Relaxed crystal structures

SrFeF4 (I4/mcm), relaxed in r2SCAN+U:
{"group": "I4/mcm", "cell": {"a": 5.697, "c": 10.897}, "sites": [["Sr", "4a", 0, 0, 0.25], ["Fe", "4d", 0, 0.5, 0], ["F", "16l", 0.1767, 0.6767, 0.1261]]}

LiCaFeF6 (P312), relaxed in r2SCAN+U:
{"group": "P312", "cell": {"a": 5.111, "c": 4.909}, "sites": [["Ca", "1a", 0, 0, 0], ["Li", "1d", "1/3", "2/3", 0.5], ["Fe", "1f", "2/3", "1/3", 0.5], ["F", "6l", 0.3611, 0.0107, 0.279]]}
